Relaxed structures: amorphous SiO2/HfO2 with an oxide layer of 75% W and 25% Te

Each slab has the added oxide between SiO2 below and HfO2 above. Learned potentials melted, quenched and relaxed it. DFT then relaxed only its middle, for up to 12 steps.

A slab (Hf24O118Si24Te2W6), relaxed in r2SCAN:
174
Lattice="10.5 0 0 0 10.5 0 0 0 30" pbc="T T F"
O 7.251 0.693 5.014
O 0.292 7.362 5.045
O 4.544 0.043 5.098
O 9.718 9.804 5.13
O 3.735 7.748 5.239
O 1.915 9.595 5.17
O 5.562 2.706 5.488
O 0.119 4.393 5.463
Si 0.486 8.895 5.615
Si 3.477 9.357 5.62
Si 8.717 0.44 5.746
Si 5.759 1.071 5.651
O 9.642 1.796 5.745
O 4.323 5.068 5.745
Si 0.344 5.976 5.942
Si 3.5 6.407 6.201
Si 5.507 4.121 6.36
O 1.92 6.02 6.419
Si 10.071 3.192 6.457
O 6.832 5.11 6.492
O 9.479 6.137 6.871
O 5.866 0.78 7.248
O 8.721 3.647 7.222
O 0.529 8.757 7.249
O 3.595 9.379 7.249
O 8.28 10.356 7.218
Si 8.234 5.179 7.359
O 4.152 6.838 7.628
O 6.113 8.684 7.634
O 0.654 3.058 7.673
O 5.189 3.599 7.868
Si 6.819 10.139 7.901
Si 4.563 8.34 8.053
O 0.574 0.648 8.245
O 2.978 2.08 8.598
Si 0.458 9.596 8.621
Si 1.335 2.023 8.679
O 7.86 5.531 8.879
Si 4.168 3.134 9.061
O 9.624 9.083 9.405
O 7.047 10.436 9.448
O 3.311 4.397 9.616
O 4.413 8.595 9.633
O 1.65 9.375 9.701
O 0.836 2.356 10.17
O 5.097 2.596 10.299
Si 8.189 5.498 10.462
O 2.823 6.737 10.643
O 8.824 6.934 10.845
Si 7.685 0.235 10.893
O 8.994 1.211 10.871
O 9.219 4.368 10.928
Si 9.329 8.432 10.875
Si 2.959 5.165 10.986
Si 3.804 7.98 10.989
O 6.747 5.414 11.231
Si 10.482 1.665 11.347
Si 1.444 9.468 11.322
O 1.591 4.621 11.642
O 8.183 9.345 11.565
O 6.431 0.81 11.713
O 0.229 8.458 11.693
O 0.909 0.406 11.829
Si 5.397 2.051 11.799
O 5.056 7.431 11.865
O 2.916 9.04 11.862
O 4.222 4.984 12.009
Si 5.566 5.898 12.187
O 3.958 1.635 12.457
O 10.412 2.677 12.616
Te 10.482 4.575 12.653
O 6.152 2.979 12.955
O 1.095 6.984 13.645
O 5.993 5.972 13.762
Si 3.867 1.524 14.082
O 8.147 1.348 14.284
O 0.915 4.33 14.357
O 2.762 0.388 14.549
O 5.355 1.045 14.528
W 6.812 2.311 14.657
O 3.535 2.894 14.829
Te 4.722 7.023 14.887
O 7.573 3.97 15.102
O 9.176 6.785 15.129
W 0.412 7.381 15.164
O 3.865 5.491 15.418
O 0.844 9.196 15.363
Hf 2.301 4.187 15.705
W 1.619 0.375 16.032
O 1.312 2.092 16.009
O 6.267 7.043 16.12
Hf 7.851 5.577 16.199
O 1.328 6.367 16.243
O 6.528 2.013 16.524
O 4.069 7.936 16.664
O 10.491 0.171 17.186
O 2.793 0.099 17.306
O 6.281 9.698 17.256
O 9.233 5.283 17.511
O 2.283 4.276 17.708
O 9.598 8.097 17.679
O 6.586 4.952 17.774
W 5.518 8.17 17.756
Hf 6.557 1.112 18.202
W 10.006 9.545 18.512
O 6.791 7.248 18.719
O 8.25 10.323 18.847
O 7.8 2.393 18.98
O 4.507 6.583 19.045
O 1.288 9.077 18.995
O 4.548 9.104 19.073
O 4.726 1.353 19.208
O 1.189 6.419 19.225
O 1.286 1.155 19.307
O 4.679 4.147 19.275
Hf 2.878 5.24 19.261
Hf 9.871 5.475 19.358
W 6.203 5.275 19.518
Hf 2.917 10.482 19.482
O 7.995 5.008 19.994
O 10.197 3.698 20.147
O 9.796 9.067 20.436
O 2.637 3.677 20.572
Hf 4.483 2.696 20.721
Hf 1.047 2.329 20.777
Hf 8.185 2.918 20.778
Hf 1.137 7.793 20.75
Hf 4.588 7.878 20.826
Hf 7.889 9.875 20.849
O 6.267 3.671 20.913
O 2.86 9.036 20.939
O 6.348 8.817 21.032
O 6.818 1.111 21.131
O 5.947 6.276 21.121
O 2.97 1.243 21.208
O 2.878 6.521 21.175
O 10.055 6.531 21.163
O 9.71 1.408 21.25
O 1.136 4.842 22.837
O 4.635 4.84 22.835
O 8.133 4.843 22.838
O 1.137 10.093 22.834
O 4.634 10.089 22.836
O 8.133 10.092 22.833
O 1.136 2.119 23.03
O 4.635 2.116 23.03
O 8.134 2.118 23.029
O 1.134 7.367 23.028
O 4.635 7.365 23.03
O 8.134 7.367 23.029
Hf 2.884 1.002 23.321
Hf 6.384 1.002 23.32
Hf 9.884 1.005 23.317
Hf 2.883 6.251 23.318
Hf 6.383 6.251 23.321
Hf 9.883 6.253 23.321
Hf 1.136 3.587 24.421
Hf 4.635 3.586 24.419
Hf 8.135 3.587 24.42
Hf 1.135 8.838 24.417
Hf 4.635 8.835 24.419
Hf 8.135 8.838 24.417
O 2.885 2.438 24.847
O 6.385 2.437 24.846
O 9.884 2.439 24.845
O 2.885 4.878 24.792
O 6.382 4.878 24.793
O 9.884 4.881 24.794
O 2.883 7.687 24.843
O 6.385 7.687 24.846
O 9.884 7.69 24.845
O 2.884 10.128 24.793
O 6.385 10.128 24.792
O 9.884 10.131 24.786

A slab (Hf24O118Si24Te2W6), relaxed in r2SCAN:
174
Lattice="10.5 0 0 0 10.5 0 0 0 31" pbc="T T F"
O 6.674 5.241 5.456
O 9.338 4.465 5.597
O 5.724 2.921 5.701
O 8.583 6.984 5.686
O 5.652 0.36 5.83
O 3.814 4.537 5.911
O 0.122 8.522 5.928
O 7.84 9.416 5.924
O 0.932 2.723 5.973
Si 8.158 5.497 6.086
O 5.369 8.294 6.076
O 1.144 0.239 6.171
Si 5.435 4.437 6.155
O 3.397 1.702 6.264
O 3.029 6.829 6.293
Si 9.041 8.372 6.342
Si 5.002 1.686 6.447
Si 6.322 9.556 6.49
Si 0.051 3.935 6.551
Si 1.845 1.586 6.673
O 1.177 5.092 6.773
O 2.973 9.179 6.818
Si 1.333 9.261 6.775
Si 2.759 5.348 6.874
Si 4.019 7.942 6.908
O 5.596 4.886 7.717
O 8.157 5.403 7.713
O 9.838 3.473 7.946
O 5.412 1.902 7.992
O 8.956 8.503 7.964
O 6.14 9.698 8.108
O 1.737 1.59 8.293
O 4.577 7.365 8.345
O 0.969 8.95 8.331
O 3.217 5.222 8.457
Si 8.679 4.283 8.764
Si 4.744 5.787 8.77
O 9.903 0.354 9.026
Si 9.995 9.21 8.976
O 7.448 3.324 9.222
Si 6.159 2.33 9.375
Si 0.718 1.239 9.551
Si 6.402 9.883 9.69
O 6.694 0.94 9.962
O 9.465 4.945 10.011
O 5.254 5.657 10.269
O 9.96 8.21 10.269
O 7.758 9.271 10.289
O 0.323 2.611 10.384
Te 0.783 4.493 10.384
O 5.14 2.912 10.507
O 5.181 9.186 10.484
O 7.574 6.725 10.58
O 1.444 0.334 10.65
Si 8.49 8.002 10.948
Si 6.384 5.985 11.403
O 4.565 0.759 11.783
O 2.932 9.194 11.904
Si 4.477 9.675 11.868
Si 5.063 2.246 12.021
O 0.626 5.189 12.037
O 6.986 4.68 12.096
Si 1.685 10.213 12.139
O 8.679 8.013 12.544
O 5.764 6.855 12.567
O 6.563 2.282 12.667
O 0.319 9.5 12.65
O 3.908 2.888 12.961
O 2.173 0.833 13.179
Si 7.409 3.576 13.19
O 9.051 3.593 13.2
O 5.266 9.239 13.197
O 1.342 3.221 13.383
Si 2.615 2.264 13.791
Si 5.307 7.745 13.842
W 10.155 8.055 13.758
O 1.394 7.75 14.029
W 0.063 4.377 14.066
O 9.875 6.165 14.128
O 3.755 7.309 14.093
O 6.947 3.797 14.707
O 1.771 5.31 14.941
O 6.108 7.644 15.187
O 9.545 8.841 15.163
O 2.796 2.257 15.364
W 2.531 6.849 15.421
O 10.344 3.619 15.574
O 0.93 0.461 15.949
O 5.485 1.713 15.929
W 6.388 3.221 16.458
O 3.896 6.681 16.585
O 1.47 7.766 16.555
Te 9.787 0.177 16.74
O 5.224 4.396 16.851
Hf 1.918 1.984 17.147
O 8.117 3.97 17.057
Hf 5.689 7.545 17.211
O 6.005 9.492 17.321
O 2.375 3.922 17.436
O 7.342 6.471 17.44
O 10.097 5.827 17.509
Hf 5.333 0.729 17.773
O 3.335 0.885 18.027
O 10.435 1.572 17.952
O 10.168 9.341 17.966
O 6.606 2.255 18.055
W 8.474 5.287 18.256
Hf 0.417 7.467 18.342
O 2.101 6.173 18.68
O 5.039 7.659 19.122
W 2.6 4.529 19.161
O 9.041 7.154 19.322
O 1.947 2.596 19.429
O 9.796 3.957 19.398
O 4.346 4.484 19.548
O 7.328 4.88 19.611
O 5.193 0.783 19.872
Hf 10.109 1.789 19.999
O 8.364 0.984 20.125
O 1.11 8.014 20.165
Hf 3.191 1.176 20.436
O 1.156 0.463 20.615
O 1.72 4.758 20.788
Hf 8.282 7.927 21.02
Hf 5.046 8.011 21.024
Hf 5.795 4.788 21.072
O 6.72 9.316 21.147
Hf 6.69 1.042 21.204
Hf 10.328 4.66 21.198
O 6.694 6.678 21.261
O 6.58 2.968 21.381
O 3.46 9.644 21.484
O 3.81 2.513 21.616
O 4.249 6.253 21.648
Hf 1.15 9.195 21.591
O 9.579 9.417 21.648
O 9.745 2.812 21.685
O 9.385 6.32 21.733
O 0.198 0.998 23.284
O 5.446 0.99 23.279
O 0.192 4.507 23.281
O 5.441 4.493 23.275
O 0.2 8.013 23.291
O 5.448 7.989 23.282
O 2.917 0.997 23.476
O 8.167 0.997 23.48
O 2.911 4.496 23.467
O 8.164 4.503 23.474
O 2.918 7.999 23.479
O 8.17 8.001 23.486
Hf 4.028 2.747 23.756
Hf 9.277 2.752 23.761
Hf 4.031 6.246 23.758
Hf 9.282 6.251 23.77
Hf 4.033 9.747 23.763
Hf 9.286 9.752 23.775
Hf 1.444 1 24.869
Hf 6.693 0.995 24.867
Hf 1.443 4.5 24.864
Hf 6.689 4.496 24.863
Hf 1.449 8.001 24.874
Hf 6.694 7.994 24.871
O 5.392 2.747 25.233
O 0.143 2.759 25.235
O 5.396 6.239 25.236
O 0.151 6.255 25.244
O 5.397 9.743 25.24
O 7.834 2.748 25.286
O 2.587 2.751 25.286
O 2.593 6.246 25.285
O 7.839 6.244 25.295
O 7.839 9.748 25.297
O 0.149 9.759 25.255
O 2.593 9.752 25.291

A slab (Hf24O118Si24Te2W6), relaxed in r2SCAN:
174
Lattice="10.5 0 0 0 10.5 0 0 0 31" pbc="T T F"
O 9.456 5.36 5.463
O 6.75 5.894 5.484
O 4.896 7.964 5.458
O 4.37 0.25 5.759
O 1.628 4.806 5.845
O 0.571 7.324 5.759
O 4.18 5.397 5.916
O 2.514 9.02 5.86
Si 5.356 6.507 6.077
O 6.089 2.103 6.225
O 3.513 2.834 6.204
Si 0.357 5.767 6.198
Si 4.083 9.208 6.183
O 0.042 10.028 6.213
Si 8.049 5.33 6.289
Si 1.043 8.726 6.419
Si 3.06 4.377 6.517
Si 4.574 1.642 6.577
O 7.927 3.803 6.798
O 8.487 1.21 6.994
Si 7.349 2.369 7.206
Si 9.803 0.37 7.417
O 8.207 6.273 7.61
O 5.62 6.753 7.66
O 0.142 5.611 7.819
O 4.476 9.098 7.763
O 1.114 8.47 8.011
O 0.369 1.413 8.121
O 2.906 4.525 8.141
O 4.504 1.344 8.181
O 9.441 9.755 8.545
Si 4.758 7.742 8.597
O 6.78 2.412 8.742
Si 9.351 6.058 8.724
O 3.315 7.041 8.764
Si 0.017 8.71 9.169
Si 5.491 1.668 9.427
Si 2.947 5.592 9.354
O 9.672 7.401 9.544
Si 0.369 1.783 9.693
O 8.852 5.027 9.865
O 0.266 3.361 10.028
O 5.487 7.957 10.013
O 1.596 5.844 10.222
O 6.118 0.437 10.295
O 9.543 1.117 10.375
O 4.085 5.164 10.424
O 0.876 9.178 10.44
O 1.661 1.26 10.514
O 4.595 2.469 10.515
Si 9.687 4.173 10.942
O 3.382 8.535 11.386
Si 4.947 8.112 11.539
Si 1.817 8.814 11.709
O 8.732 3.146 11.774
Si 1.325 5.957 11.829
Si 6.358 0.251 11.9
Si 9.135 1.562 11.882
O 10.476 5.082 12.048
Si 4.163 5.312 12.045
Si 1.625 1.155 12.144
Si 4.397 2.451 12.134
O 7.906 0.599 12.32
O 4.989 6.686 12.338
O 1.142 7.481 12.335
O 5.879 9.237 12.259
O 2.866 2.096 12.612
O 2.627 5.377 12.595
O 1.822 10.132 12.638
O 5.415 1.319 12.702
O 0.107 1.577 12.678
O 4.784 3.945 12.653
O 8.619 2.366 14.732
O 7.92 6.263 14.915
Te 10.153 3.38 14.992
O 1.251 8.884 15.435
O 0.562 2.055 15.907
O 7.754 0.015 16.191
Te 7.155 1.77 16.16
O 0.133 6.573 16.201
O 9.359 4.39 16.392
W 8.74 6.245 16.4
O 5.935 4.279 16.647
O 8.918 8.113 16.795
W 0.369 8.355 16.792
O 2.231 4.89 16.914
O 5.451 0.868 17.127
O 3.002 2.187 17.338
O 2.486 10.301 17.276
O 10.22 10.137 17.436
Hf 1.043 1.133 17.624
O 8.069 1.989 17.816
O 7.643 5.916 17.825
W 4.123 0.094 18.029
O 4.748 6.489 18.001
W 2.61 3.752 18.125
W 5.87 5.107 18.159
Hf 8.19 10.141 18.228
O 1.24 8.006 18.328
O 4.544 8.925 18.315
O 0.756 3.028 18.425
O 7.143 8.612 18.653
O 4.233 4.184 18.771
O 6.526 3.892 19.495
O 4.053 0.702 19.675
O 1.578 1.103 19.715
O 7.008 0.658 19.75
O 9.35 9.259 19.822
Hf 4.348 7.516 19.898
O 9.629 1.417 20.009
O 6.153 6.338 20.033
O 2.548 6.376 20.029
O 2.243 3.665 20.112
O 9.601 3.823 20.056
Hf 7.86 2.541 20.153
O 9.565 6.721 20.176
Hf 0.955 7.791 20.401
Hf 7.743 7.883 20.401
W 0.6 2.729 20.459
O 2.866 8.869 20.547
O 5.643 8.76 20.88
Hf 2.55 0.148 21.35
Hf 6.131 0.029 21.536
Hf 9.506 10.441 21.521
Hf 6.036 5.044 21.623
Hf 2.735 5.106 21.626
Hf 9.47 5.283 21.595
O 0.743 9.401 21.646
O 4.381 3.998 21.717
O 7.782 3.98 21.709
O 0.72 3.961 21.883
O 4.309 6.542 21.945
O 7.878 9.299 21.875
O 7.816 1.392 21.988
O 0.808 1.464 21.964
O 0.843 6.523 22.022
O 4.324 0.903 22.078
O 7.795 6.511 22.061
O 2.567 0.148 23.679
O 6.077 0.148 23.68
O 9.568 0.147 23.683
O 2.567 5.399 23.679
O 6.074 5.399 23.681
O 9.568 5.396 23.683
O 2.566 2.672 23.872
O 6.069 2.674 23.874
O 9.566 2.671 23.88
O 2.569 7.923 23.871
O 6.071 7.923 23.875
O 9.569 7.922 23.877
Hf 0.816 1.557 24.166
Hf 4.319 1.559 24.163
Hf 7.818 1.556 24.168
Hf 0.818 6.808 24.165
Hf 4.319 6.809 24.163
Hf 7.82 6.806 24.167
Hf 2.568 4.143 25.261
Hf 6.069 4.143 25.264
Hf 9.568 4.142 25.266
Hf 2.57 9.393 25.262
Hf 6.072 9.393 25.264
Hf 9.571 9.392 25.266
O 0.819 0.185 25.639
O 4.32 0.185 25.632
O 7.819 0.183 25.642
O 0.817 5.435 25.637
O 4.317 5.435 25.633
O 7.818 5.433 25.64
O 0.819 2.994 25.691
O 4.317 2.995 25.687
O 7.816 2.992 25.694
O 0.822 8.245 25.689
O 4.32 8.245 25.688
O 7.82 8.242 25.693

A slab (Hf24O118Si24Te2W6), relaxed in r2SCAN:
174
Lattice="10.5 0 0 0 10.5 0 0 0 31" pbc="T T F"
O 3.771 7.743 5.471
O 9.585 5.311 5.574
O 9.933 0.17 5.749
O 9.465 2.635 5.697
O 1.26 6.575 5.748
O 1.648 9.165 5.849
O 5.697 9.625 5.752
O 7.476 1.032 6.112
O 9.752 8.157 6.128
O 6.062 6.858 6.242
Si 2.315 7.725 6.167
Si 10.224 6.617 6.313
Si 5.131 8.196 6.258
O 4.958 1.707 6.448
Si 9.016 1.282 6.465
Si 9.757 3.975 6.503
Si 0.182 9.459 6.465
Si 6.038 0.501 6.574
O 5.662 4.224 6.816
O 0.708 3.971 7.22
Si 4.71 3.021 7.386
O 3.136 3.356 7.414
Si 5.891 5.716 7.416
O 8.655 4.036 7.691
O 2.402 7.455 7.777
O 4.741 8.423 7.829
O 9.818 6.382 7.884
O 0.458 9.829 8.041
O 6.136 0.165 8.134
O 9.345 1.273 8.086
Si 1.774 3.389 8.285
O 4.539 5.926 8.308
O 7.151 5.95 8.405
Si 8.667 5.42 8.525
Si 3.788 7.325 8.584
O 1.317 1.88 8.716
Si 0.189 0.711 8.875
O 5.104 2.772 8.931
Si 6.762 0.477 9.602
O 1.663 4.431 9.567
O 7.636 1.839 9.858
O 8.562 4.88 10.051
O 7.605 9.662 10.068
O 3.821 7.568 10.163
O 0.167 0.236 10.428
Si 4.885 2.236 10.423
O 5.452 0.714 10.559
O 10.216 2.798 10.621
O 3.323 2.247 10.808
Te 8.511 3.196 10.993
Si 1.206 4.93 11.068
O 8.954 7.647 11.209
O 1.966 6.346 11.31
Si 7.692 8.64 11.304
O 5.688 3.265 11.396
Si 3.5 6.713 11.499
O 6.226 7.896 11.547
O 10.272 5.403 11.676
O 4.346 5.376 11.823
Si 0.396 0.463 12.019
Si 2.609 2.594 12.231
O 1.718 3.905 12.175
Si 9.482 6.609 12.38
O 1.646 1.355 12.559
Si 4.966 4.089 12.601
O 0.75 9.503 12.622
O 9.478 0.965 12.709
O 3.758 7.706 12.77
O 7.758 9.379 12.751
O 8.126 5.965 12.993
O 6.886 1.569 13.207
O 3.849 3.052 13.21
Te 5.412 8.558 13.173
O 10.338 7.32 13.56
O 6.02 4.573 13.712
W 8.021 0.479 13.849
Si 0.451 8.761 14.028
Si 7.01 5.784 14.14
O 6.087 7.163 14.255
O 9.77 9.638 14.767
O 6.67 9.898 14.943
O 1.762 8.709 14.999
O 8.464 1.224 15.414
O 7.752 5.499 15.52
O 0.318 1.574 16.065
O 4.282 9.367 16.1
W 9.679 0.061 16.584
W 6.114 9.666 16.749
O 0.941 4.264 16.804
W 2.511 9.005 16.814
O 8.119 9.671 16.982
O 0.581 9.506 17.068
O 9.023 3.632 17.179
W 8.239 5.223 17.369
W 0.509 2.807 17.515
O 2.582 7.442 17.527
O 9.377 6.587 17.602
O 5.902 0.647 17.68
O 6.421 5.516 17.743
O 6.044 8.239 17.741
O 9.483 1.092 18.07
O 2.082 2.179 18.081
O 2.806 10.081 18.179
O 8.293 5.089 19.295
O 0.048 3.022 19.394
O 4.11 5.39 19.422
Hf 5.864 6.592 19.368
O 4.328 2.659 19.519
O 7.757 2.643 19.647
O 0.836 5.456 19.55
O 4.244 7.846 19.624
O 0.77 8 19.649
Hf 6.049 1.576 19.699
O 7.756 7.59 19.748
Hf 2.75 1.193 19.843
O 0.764 0.501 19.896
Hf 2.489 6.603 19.862
Hf 9.658 6.635 19.851
O 7.462 0.128 20.082
Hf 9.358 1.293 20.128
O 4.652 0.204 20.18
O 6.111 5.215 20.939
Hf 4.264 4.056 20.992
Hf 0.746 4.063 21.084
Hf 7.825 4.056 21.092
Hf 7.854 8.999 21.175
Hf 4.172 9.064 21.196
Hf 0.77 9.347 21.15
O 2.434 2.608 21.36
O 2.528 5.148 21.361
O 9.548 5.209 21.4
O 2.556 10.314 21.389
O 9.483 10.303 21.488
O 6.006 2.636 21.551
O 9.509 2.645 21.645
O 2.508 7.806 21.583
O 9.566 7.837 21.587
O 6.003 8.185 21.625
O 4.265 3.793 23.247
O 7.764 3.794 23.25
O 0.76 3.794 23.253
O 0.765 9.044 23.263
O 4.266 9.045 23.263
O 7.768 9.047 23.265
O 4.264 1.265 23.45
O 4.266 6.519 23.446
O 0.764 1.267 23.451
O 7.764 1.266 23.458
O 0.766 6.519 23.451
O 7.765 6.521 23.452
Hf 2.514 2.383 23.733
Hf 6.014 2.381 23.735
Hf 9.513 2.384 23.739
Hf 2.516 7.636 23.744
Hf 6.015 7.636 23.743
Hf 9.516 7.637 23.745
Hf 0.764 5.047 24.837
Hf 4.264 5.046 24.832
Hf 7.763 5.045 24.835
Hf 0.764 10.301 24.846
Hf 4.264 10.3 24.847
Hf 7.764 10.298 24.85
O 2.515 3.754 25.203
O 6.013 3.752 25.204
O 9.511 3.754 25.21
O 2.514 9.006 25.217
O 6.016 9.004 25.219
O 9.517 9.006 25.221
O 2.514 0.95 25.268
O 6.011 0.947 25.271
O 9.515 0.949 25.272
O 2.516 6.194 25.265
O 6.012 6.193 25.265
O 9.514 6.194 25.265

A slab (Hf24O118Si24Te2W6), relaxed in r2SCAN:
174
Lattice="10.5 0 0 0 10.5 0 0 0 31" pbc="T T F"
O 0.125 0.099 5.441
O 0.422 7.996 5.499
O 2.744 9.601 5.648
O 8.546 9.056 5.745
O 8.246 1.367 5.866
Si 1.164 9.407 5.907
O 7.656 3.997 6.05
O 8.871 6.288 6.008
Si 9.131 0.048 6.148
Si 9.46 7.758 6.229
O 4.395 0.877 6.598
O 6.388 6.367 6.585
O 4.925 8.612 6.663
Si 7.702 5.45 6.784
Si 3.871 9.848 6.833
Si 7.792 2.586 6.855
O 3.899 6.18 7.306
Si 5.206 7.167 7.346
O 3.931 3.467 7.409
O 6.352 2.299 7.509
O 1.158 9.436 7.519
Si 4.771 2.083 7.641
O 0.373 5.916 7.56
O 9.299 10.493 7.777
O 9.624 7.905 7.864
O 8.867 2.793 8.066
Si 3.706 4.853 8.241
Si 10.282 9.322 8.325
O 7.91 5.144 8.39
O 3.472 9.816 8.421
O 2.251 5.004 8.94
O 5.641 7.363 8.911
Si 0.753 5.547 9.004
O 4.45 1.598 9.154
Si 8.786 3.986 9.177
O 4.896 4.853 9.364
Si 3.696 0.271 9.72
O 10.237 4.409 9.688
O 10.478 9.708 9.897
Si 5.324 6.264 10.016
O 2.241 0.49 10.397
O 0.919 6.514 10.383
O 7.924 3.534 10.478
O 4.029 6.782 10.843
Si 0.75 0.199 10.902
O 6.562 6.13 11.025
O 4.533 10.286 11.06
O 0.195 1.717 11.185
Si 1.06 5.868 11.84
O 1.262 4.232 11.904
Si 7.879 3.253 12.046
Si 0.344 2.937 12.232
O 7.215 1.81 12.307
O 0.634 9.932 12.35
Si 3.847 6.884 12.427
Si 6.554 5.853 12.608
O 10.185 6.153 12.64
Si 4.638 9.891 12.62
O 9.365 3.339 12.7
O 2.325 6.424 12.74
O 7.007 4.335 12.884
O 4.169 8.389 12.86
O 6.15 10.106 13.149
O 5.021 6.003 13.165
O 7.65 6.904 13.187
O 8.813 0.139 13.484
Si 7.292 0.718 13.491
O 1.116 2.36 13.607
Si 10.168 9.81 13.643
O 3.604 0.163 13.726
Si 9.192 6.851 13.664
O 9.771 8.305 14.021
Te 2.335 3.307 14.708
O 6.979 1.357 14.921
O 0.679 10.333 14.866
O 9.163 5.96 15.033
O 2.672 8.46 15.036
W 2.487 10.14 15.157
O 2.692 1.765 15.682
O 6.676 6.89 15.89
O 1.197 4.07 15.975
O 7.31 4.237 16.143
W 7.969 5.911 16.447
Hf 6.674 2.382 16.566
O 8.852 10.148 16.638
O 4.817 2.943 16.782
O 3.018 10.236 16.929
O 9.832 2.253 16.969
O 8.957 7.429 17.25
O 5.438 0.437 17.393
O 9.489 4.86 17.501
W 0.198 3.567 17.611
Te 5.216 9.074 17.561
Hf 3.712 1.687 17.773
W 9.087 9.107 17.955
O 1.929 2.564 18.169
O 7.058 5.872 18.333
O 6.981 8.821 18.253
O 0.377 9.143 18.274
O 7.311 2.213 18.378
O 1.38 5.434 18.391
O 4.711 9.033 19.377
O 10.498 3.356 19.526
O 4.533 2.477 19.61
O 3.334 6.864 19.635
O 8.647 10.066 19.603
O 2.928 0.508 19.747
O 0.396 0.614 19.918
O 8.154 4.141 19.999
W 1.883 5.85 19.989
O 8.506 7.368 19.953
Hf 1.505 9.477 20.003
W 7.273 5.809 20.086
Hf 1.635 2.168 20.221
Hf 6.665 2.535 20.173
O 0.928 7.491 20.21
O 6.268 0.534 20.334
O 2.462 4.087 20.317
Hf 6.865 9.127 20.375
O 5.833 4.611 20.613
O 6.066 7.121 20.743
Hf 4.457 0.571 21.346
O 0.352 5.515 21.33
Hf 9.491 0.451 21.381
Hf 4.17 3.805 21.44
Hf 9.603 3.849 21.405
Hf 4.203 7.666 21.405
Hf 9.789 7.428 21.501
O 0.203 9.302 21.613
O 8.184 2.159 21.685
O 2.858 9.173 21.68
O 0.23 2.228 21.793
O 2.917 2.108 21.874
O 3.218 5.812 21.889
O 8.295 5.758 21.88
O 8.207 9.196 21.931
O 5.399 9.279 21.859
O 5.44 2.288 21.952
O 4.091 0.465 23.521
O 9.343 0.466 23.533
O 4.091 3.972 23.526
O 9.342 3.969 23.534
O 4.09 7.465 23.523
O 9.344 7.463 23.533
O 1.564 0.465 23.719
O 6.816 0.466 23.723
O 1.562 3.969 23.713
O 6.817 3.967 23.723
O 1.561 7.462 23.719
O 6.815 7.467 23.726
Hf 2.68 2.218 24.001
Hf 7.933 2.216 24.014
Hf 2.682 5.716 24.006
Hf 7.933 5.718 24.017
Hf 2.679 9.214 24.003
Hf 7.931 9.216 24.015
Hf 0.098 0.464 25.114
Hf 5.341 0.465 25.108
Hf 0.099 3.965 25.115
Hf 5.345 3.966 25.111
Hf 0.096 7.463 25.117
Hf 5.341 7.466 25.112
O 1.246 2.218 25.53
O 4.048 2.217 25.475
O 6.49 2.216 25.535
O 9.303 2.216 25.488
O 1.245 5.711 25.537
O 4.047 5.725 25.484
O 6.489 5.714 25.539
O 9.3 5.722 25.494
O 1.246 9.213 25.536
O 4.048 9.217 25.476
O 6.49 9.217 25.539
O 9.304 9.218 25.486
